Relaxed structures from a DFT study of the reaction CH3* + H* → CH4(g) (recombinative desorption) at two neighbouring top atoms (B-CH3 and Ga-H) on otherwise H-covered GaN(0001)

They can include metastable forms and reference structures, such as a clean host or a free molecule. Learned potentials proposed many of the starting structures, and made any amorphous part.

A slab (B4CF9Ga47H20N48), relaxed in r2SCAN+rVV10 with the first 45 atoms held:
129
Lattice="11.0051 0 0 -5.5026 9.5307 0 0 0 27.5" pbc="T T F"
F 3.091 1.156 6
F 8.459 2.099 6
F -0.544 3.099 6
F -2.412 4.332 6
F 2.956 5.276 6
F 4.958 6.276 6
F 3.091 7.509 6
F -2.546 8.453 6
F -0.544 9.453 6
B 3.668 0 6.457
B -1.834 3.177 6.457
B 3.668 6.354 6.457
H 9.171 0 6.987
H 0.917 1.588 6.987
H 6.42 1.588 6.987
H 3.668 3.177 6.987
H 0.917 4.765 6.987
H 6.42 4.765 6.987
H -1.834 6.354 6.987
H -4.585 7.942 6.987
H 0.917 7.942 6.987
N 3.668 0 7.997
N 9.171 0 7.997
N 0.917 1.588 7.997
N 6.42 1.588 7.997
N -1.834 3.177 7.997
N 3.668 3.177 7.997
N 0.917 4.765 7.997
N 6.42 4.765 7.997
N -1.834 6.354 7.997
N 3.668 6.354 7.997
N -4.585 7.942 7.997
N 0.917 7.942 7.997
Ga 1.834 0 8.635
Ga 7.337 0 8.635
Ga -0.917 1.588 8.635
Ga 4.586 1.588 8.635
Ga 1.834 3.177 8.635
Ga 7.337 3.177 8.635
Ga -0.917 4.765 8.635
Ga 4.585 4.765 8.635
Ga -3.668 6.354 8.635
Ga 1.834 6.354 8.635
Ga -0.917 7.942 8.635
Ga 4.585 7.942 8.635
N 1.83 0 10.582
N 7.338 -0.001 10.569
N -0.914 1.583 10.583
N 4.591 1.588 10.572
N 1.829 3.177 10.558
N 7.332 3.177 10.581
N -0.915 4.771 10.583
N 4.591 4.766 10.572
N -3.667 6.355 10.569
N 1.829 6.353 10.582
N -0.915 7.94 10.582
N 4.587 7.945 10.582
Ga 3.669 0.002 11.226
Ga 0.92 1.592 11.23
Ga 6.419 1.587 11.227
Ga -1.834 3.177 11.224
Ga 3.668 3.177 11.192
Ga 0.919 4.762 11.23
Ga 6.42 4.767 11.227
Ga -1.834 6.356 11.233
Ga 3.669 6.352 11.226
Ga 0.916 7.943 11.23
Ga 6.419 7.942 11.23
Ga 3.668 9.529 11.233
N 3.662 3.177 13.101
N 3.668 0.011 13.192
N 0.928 1.603 13.168
N 6.415 1.585 13.166
N -1.835 3.177 13.188
N 0.928 4.751 13.168
N 6.416 4.769 13.165
N 3.668 6.343 13.192
N -1.838 6.359 13.174
N 0.916 7.948 13.167
N 6.419 7.937 13.167
N 3.664 9.526 13.174
Ga 1.805 0 13.808
Ga -0.897 1.567 13.806
Ga 4.583 1.643 13.794
Ga 7.311 3.177 13.804
Ga 4.583 4.711 13.794
Ga -0.897 4.787 13.806
Ga 1.805 6.353 13.808
Ga -0.909 7.934 13.819
Ga 4.594 7.95 13.819
Ga 7.332 0.003 13.856
Ga 1.874 3.177 13.853
Ga 7.332 6.351 13.856
N 7.309 0.03 15.765
N -0.867 1.578 15.762
N 4.478 1.807 15.757
N 2.08 3.177 15.768
N 7.32 3.177 15.766
N 4.479 4.548 15.755
N -0.867 4.776 15.762
N 7.309 6.324 15.765
N 1.805 6.355 15.766
N 4.578 7.901 15.78
N -0.924 7.984 15.78
N -3.698 9.529 15.766
Ga 3.663 0.099 16.042
Ga -1.822 3.177 16.045
Ga 3.664 6.255 16.042
B 3.634 3.177 16.296
Ga 1.002 1.642 16.506
Ga 6.368 1.612 16.501
Ga 1.002 4.712 16.507
Ga 6.368 4.742 16.501
Ga -1.861 6.357 16.51
Ga 6.428 7.911 16.525
Ga 0.925 7.974 16.525
Ga 3.642 9.527 16.51
C 3.677 3.179 17.898
H 0.897 1.634 18.049
H 6.371 1.56 18.048
H 0.897 4.718 18.049
H 6.369 4.794 18.047
H 9.18 0.007 18.057
H -1.825 6.347 18.057
H 0.923 7.929 18.071
H -4.579 7.955 18.071
H 3.163 2.313 18.33
H 4.691 3.17 18.3
H 3.182 4.058 18.327

A slab (B4F9Ga47H16N48), relaxed in r2SCAN+rVV10 with the first 45 atoms held:
124
Lattice="11.0051 0 0 -5.5026 9.5307 0 0 0 27.5" pbc="T T F"
F 3.091 1.156 6
F 8.459 2.099 6
F -0.544 3.099 6
F -2.412 4.332 6
F 2.956 5.276 6
F 4.958 6.276 6
F 3.091 7.509 6
F -2.546 8.453 6
F -0.544 9.453 6
B 3.668 0 6.457
B -1.834 3.177 6.457
B 3.668 6.354 6.457
H 9.171 0 6.987
H 0.917 1.588 6.987
H 6.42 1.588 6.987
H 3.668 3.177 6.987
H 0.917 4.765 6.987
H 6.42 4.765 6.987
H -1.834 6.354 6.987
H -4.585 7.942 6.987
H 0.917 7.942 6.987
N 3.668 0 7.997
N 9.171 0 7.997
N 0.917 1.588 7.997
N 6.42 1.588 7.997
N -1.834 3.177 7.997
N 3.668 3.177 7.997
N 0.917 4.765 7.997
N 6.42 4.765 7.997
N -1.834 6.354 7.997
N 3.668 6.354 7.997
N -4.585 7.942 7.997
N 0.917 7.942 7.997
Ga 1.834 0 8.635
Ga 7.337 0 8.635
Ga -0.917 1.588 8.635
Ga 4.586 1.588 8.635
Ga 1.834 3.177 8.635
Ga 7.337 3.177 8.635
Ga -0.917 4.765 8.635
Ga 4.585 4.765 8.635
Ga -3.668 6.354 8.635
Ga 1.834 6.354 8.635
Ga -0.917 7.942 8.635
Ga 4.585 7.942 8.635
N 1.827 0 10.582
N 7.338 0 10.569
N 4.594 1.585 10.571
N 10.089 1.583 10.582
N 1.826 3.176 10.557
N 7.337 3.176 10.581
N -0.916 4.771 10.584
N 4.595 4.77 10.572
N -3.662 6.354 10.57
N 1.827 6.354 10.584
N -0.918 7.939 10.583
N 4.586 7.946 10.58
Ga 3.663 -0.001 11.224
Ga 9.171 0 11.238
Ga 0.914 1.589 11.235
Ga 6.426 1.589 11.225
Ga -1.828 3.176 11.234
Ga 3.666 3.177 11.172
Ga 0.916 4.762 11.229
Ga 6.429 4.766 11.223
Ga -1.831 6.356 11.244
Ga 3.666 6.356 11.218
Ga 0.912 7.947 11.233
Ga 6.419 7.939 11.23
N 3.665 3.179 13.079
N 3.659 0.016 13.192
N 0.918 1.6 13.171
N 6.424 1.591 13.17
N -1.827 3.176 13.195
N 0.924 4.749 13.168
N 6.428 4.767 13.166
N 3.663 6.342 13.19
N -1.832 6.361 13.189
N 6.417 7.929 13.162
N 0.909 7.954 13.169
N 3.661 9.521 13.175
Ga 4.588 1.632 13.738
Ga 4.595 4.725 13.733
Ga 1.857 3.166 13.831
Ga 7.33 3.178 13.82
Ga -0.895 4.783 13.827
Ga 1.792 6.357 13.805
Ga -0.914 7.948 13.839
Ga 4.596 7.952 13.819
Ga -3.717 9.529 13.835
Ga 7.333 0.002 13.866
Ga -0.899 1.556 13.853
Ga -3.668 6.355 13.866
N 4.444 1.887 15.739
N 2.208 3.269 15.725
N 7.274 0.045 15.775
N 10.097 1.539 15.788
B 3.66 3.228 15.839
N 7.341 3.186 15.782
N 4.491 4.526 15.754
N -0.832 4.767 15.789
N 7.317 6.301 15.776
N 1.795 6.381 15.755
N 4.575 7.88 15.773
N -0.937 8.028 15.797
N -3.725 9.494 15.761
Ga 3.645 6.257 16.016
Ga 3.604 0.143 16.06
Ga -1.786 3.157 16.083
Ga 6.373 1.64 16.499
Ga 1.056 4.706 16.51
Ga 6.399 4.731 16.517
Ga -1.845 6.367 16.519
Ga 6.429 7.9 16.526
Ga 0.909 7.989 16.537
Ga 3.627 9.52 16.518
Ga 0.997 1.562 16.943
H 6.215 1.601 18.038
H 1.069 4.735 18.054
H 6.262 4.757 18.058
H -1.815 6.348 18.066
H 0.917 7.92 18.081
H 6.39 7.889 18.072
H 3.614 9.442 18.064
